Relaxed point defects in Sc7Au6AgO14 (P63/m)

Each is one defect in a periodic cell, named by the atoms that it adds and removes. Nearby atoms may have rearranged, and its site needn't be the most stable one. Unless it was free, the lattice is the bulk crystal's, which may come from another functional.

Sc in place of one Ag atom (Ag5Au36O84Sc43, charge +2), relaxed in r2SCAN:
168
Lattice="-12.8154 -7.399 0 0 -14.7979 0 -8.5436 0 12.2221" pbc="T T T"
Sc -10.357 -20.09 0.018
Sc -7.936 -17.978 0.03
Sc -8.535 -14.794 0.005
Sc -11.594 -13.725 0.019
Sc -3.056 -13.733 0.027
Sc -6.083 -12.685 0.021
Sc -12.213 -10.585 0.022
Sc -3.674 -10.58 0.016
Sc -12.814 -7.408 0.006
Sc -4.277 -7.395 0.005
Sc -7.329 -6.328 0.023
Sc -1.818 -5.285 0.027
O -8.542 -9.866 0.938
O -4.27 -2.466 0.944
O -12.225 -20.405 1.024
O -9.812 -18.287 1.033
O -7.317 -16.201 1.019
O -10.387 -15.183 1.024
O -1.826 -15.157 1.019
O -13.429 -14.155 1.033
O -4.88 -14.119 1.027
O -7.941 -13.036 1.016
O -10.955 -11.979 1.025
O -2.384 -11.954 1.032
O -5.504 -10.899 1.024
O -11.588 -8.8 1.016
O -3.013 -8.806 1.023
O -6.095 -7.761 1.017
O -9.166 -6.719 1.025
O -3.667 -5.637 1.019
O -6.688 -4.568 1.028
O -1.242 -3.511 1.027
O -12.817 -17.266 1.061
Au -12.234 -20.346 3.056
Au -9.875 -18.263 3.056
Sc -12.835 -17.274 3.053
Au -7.308 -16.206 3.057
Au -10.439 -15.215 3.056
Au -13.412 -14.219 3.055
Au -4.872 -14.12 3.057
Au -7.949 -13.034 3.055
Au -10.947 -11.967 3.055
Au -2.331 -11.913 3.055
Au -14.061 -10.914 3.056
Au -5.517 -10.895 3.055
Ag -8.541 -9.867 3.053
Au -11.582 -8.796 3.054
Au -2.958 -8.831 3.055
Au -14.65 -7.765 3.056
Au -6.092 -7.768 3.055
Au -9.157 -6.732 3.056
Au -3.671 -5.627 3.056
Au -6.687 -4.559 3.057
Ag -4.269 -2.464 3.058
O -12.816 -17.265 5.046
O -15.199 -19.354 5.077
O -9.811 -18.288 5.078
O -15.829 -16.205 5.087
O -7.315 -16.201 5.094
O -10.386 -15.182 5.088
O -13.43 -14.155 5.078
O -4.881 -14.122 5.087
O -7.939 -13.038 5.094
O -10.956 -11.978 5.085
O -14.058 -10.909 5.086
O -5.505 -10.902 5.086
O -11.588 -8.801 5.093
O -14.642 -7.761 5.092
O -6.096 -7.759 5.093
O -9.163 -6.719 5.086
O -12.225 -5.607 5.087
O -3.668 -5.636 5.093
O -6.686 -4.567 5.086
O -8.542 -9.866 5.169
O -4.27 -2.467 5.172
Sc -15.871 -21.135 6.084
Sc -16.489 -17.98 6.091
Sc -8.531 -14.796 6.107
Sc -11.595 -13.725 6.089
Sc -14.635 -12.683 6.084
Sc -6.083 -12.688 6.092
Sc -9.139 -11.616 6.132
Sc -12.215 -10.584 6.09
Sc -15.271 -9.512 6.136
Sc -6.727 -9.508 6.131
Sc -9.758 -8.473 6.133
Sc -12.816 -7.41 6.103
Sc -4.277 -7.392 6.104
Sc -7.326 -6.326 6.09
Sc -10.357 -5.292 6.092
Sc -4.87 -4.216 6.138
Sc -7.934 -3.18 6.084
Sc -5.484 -1.073 6.139
Sc -13.422 -19.041 6.194
Sc -10.973 -16.904 6.186
Sc -14.046 -15.851 6.192
O -17.071 -19.728 7.043
O -12.817 -12.346 7.042
O -8.552 -4.923 7.042
O -14.654 -17.625 7.13
O -17.676 -16.56 7.115
O -9.144 -16.563 7.126
O -12.204 -15.491 7.129
O -15.258 -14.437 7.126
O -6.714 -14.436 7.125
O -9.773 -13.406 7.115
O -15.838 -11.299 7.131
O -7.294 -11.294 7.131
O -10.403 -10.232 7.131
O -13.413 -9.163 7.122
O -16.467 -8.069 7.132
O -7.928 -8.071 7.131
O -10.994 -7.03 7.116
O -14.04 -5.999 7.126
O -5.498 -5.999 7.123
O -11.583 -3.88 7.129
O -6.135 -2.831 7.132
Ag -17.084 -19.733 9.167
Au -14.672 -17.634 9.171
Au -17.677 -16.57 9.159
Au -12.203 -15.472 9.17
Au -15.25 -14.432 9.172
Au -6.71 -14.424 9.169
Au -18.322 -13.402 9.168
Au -9.78 -13.398 9.158
Ag -12.813 -12.333 9.166
Au -15.828 -11.299 9.166
Au -7.291 -11.289 9.164
Au -18.957 -10.239 9.167
Au -10.398 -10.234 9.163
Au -13.402 -9.17 9.167
Au -16.472 -8.061 9.167
Au -7.935 -8.072 9.163
Au -10.984 -7.026 9.158
Au -14.047 -5.994 9.173
Ag -8.541 -4.935 9.167
Au -11.568 -3.892 9.17
Au -9.141 -1.775 9.173
O -20.125 -18.677 11.204
O -14.677 -17.627 11.204
O -17.686 -16.563 11.205
O -12.197 -15.47 11.203
O -15.257 -14.437 11.215
O -18.317 -13.408 11.214
O -9.77 -13.398 11.205
O -15.837 -11.296 11.2
O -18.949 -10.232 11.201
O -10.381 -10.225 11.203
O -13.402 -9.161 11.213
O -16.471 -8.069 11.201
O -7.933 -8.093 11.204
O -19.538 -7.028 11.214
O -10.986 -7.037 11.204
O -14.041 -5.996 11.216
O -11.568 -3.899 11.204
O -9.144 -1.766 11.216
O -17.094 -19.72 11.292
O -12.799 -12.329 11.29
O -8.546 -4.947 11.291
Sc -19.515 -16.903 12.144
Sc -9.149 -11.643 12.139
Sc -9.775 -8.451 12.142
Sc -14.028 -15.87 12.204
Sc -17.683 -11.616 12.194
Sc -15.271 -9.509 12.194
Sc -18.301 -8.473 12.194
Sc -13.414 -4.215 12.205
Sc -10.999 -2.113 12.204
